Relaxed surfaces of CaLi3Hf12N16 (Im-3m)

Miller indices refer to the conventional cell with roughly a = 9.0 Å. A slab's termination, or an adsorbate's site, needn't be the most stable one. Unless it was free, the lattice is the bulk crystal's, which may come from another functional.

A (100) slab (3 Ca, 36 Hf, 9 Li and 48 N atoms), relaxed in r2SCAN with the first 32 atoms held:
96
Lattice="8.9664 0 0 0 8.9664 0 0 0 26.2804" pbc="T T F"
N 4.483 0 12.046
N 2.242 2.242 12.046
Hf 4.483 2.217 12.021
N 6.725 2.242 12.046
N 0 4.483 12.046
Hf 2.217 4.483 12.021
N 4.483 4.483 11.993
Hf 6.75 4.483 12.021
N 2.242 6.725 12.046
Hf 4.483 6.75 12.021
N 6.725 6.725 12.046
N 0 0 12.098
Hf 2.267 0 12.071
Hf 6.7 0 12.071
Hf 0 2.267 12.071
Hf 0 6.7 12.071
Li 0 0 14.287
N 2.242 0 14.287
Li 4.483 0 14.287
N 6.725 0 14.287
N 0 2.242 14.287
Hf 2.217 2.217 14.287
N 4.483 2.189 14.287
Hf 6.75 2.217 14.287
Li 0 4.483 14.287
N 2.189 4.483 14.287
Ca 4.483 4.483 14.287
N 6.777 4.483 14.287
N 0 6.725 14.287
Hf 2.217 6.75 14.287
Hf 6.75 6.75 14.287
N 4.483 6.777 14.287
N 0 0 7.408
N 4.483 0 7.377
N 0 4.483 7.377
N 4.483 4.483 7.402
N 2.243 2.243 7.545
N 6.723 2.243 7.545
N 2.243 6.723 7.545
N 6.723 6.723 7.545
Hf 2.29 0 7.658
Hf 6.676 0 7.658
Hf 0 2.29 7.658
Hf 4.483 2.264 7.687
Hf 2.264 4.483 7.687
Hf 6.703 4.483 7.687
Hf 0 6.676 7.658
Hf 4.483 6.703 7.687
N 2.309 0 9.722
N 6.658 0 9.722
N 0 2.309 9.722
N 4.483 2.25 9.748
N 2.25 4.483 9.748
N 6.716 4.483 9.748
N 0 6.658 9.722
N 4.483 6.716 9.748
Ca 0 0 9.82
Hf 2.274 2.274 9.825
Hf 6.693 2.274 9.825
Hf 2.274 6.693 9.825
Hf 6.693 6.693 9.825
Li 4.483 0 9.867
Li 0 4.483 9.867
Li 4.483 4.483 9.891
N 4.483 0 16.492
Hf 4.483 2.203 16.538
N 0 4.483 16.492
Hf 2.203 4.483 16.538
N 4.483 4.483 16.526
Hf 6.764 4.483 16.538
Hf 4.483 6.764 16.538
N 0 0 16.556
Hf 2.238 0 16.587
Hf 6.728 0 16.587
Hf 0 2.238 16.587
N 2.243 2.243 16.605
N 6.724 2.243 16.605
Hf 0 6.728 16.587
N 2.243 6.724 16.605
N 6.724 6.724 16.605
Li 4.483 4.483 18.604
N 2.294 0 18.712
Li 4.483 0 18.673
N 6.672 0 18.712
N 0 2.294 18.712
N 4.483 2.268 18.672
Li 0 4.483 18.673
N 2.268 4.483 18.672
N 6.699 4.483 18.672
N 0 6.672 18.712
N 4.483 6.699 18.672
Hf 2.319 2.319 18.76
Hf 6.648 2.319 18.76
Hf 2.319 6.648 18.76
Hf 6.648 6.648 18.76
Ca 0 0 19.135
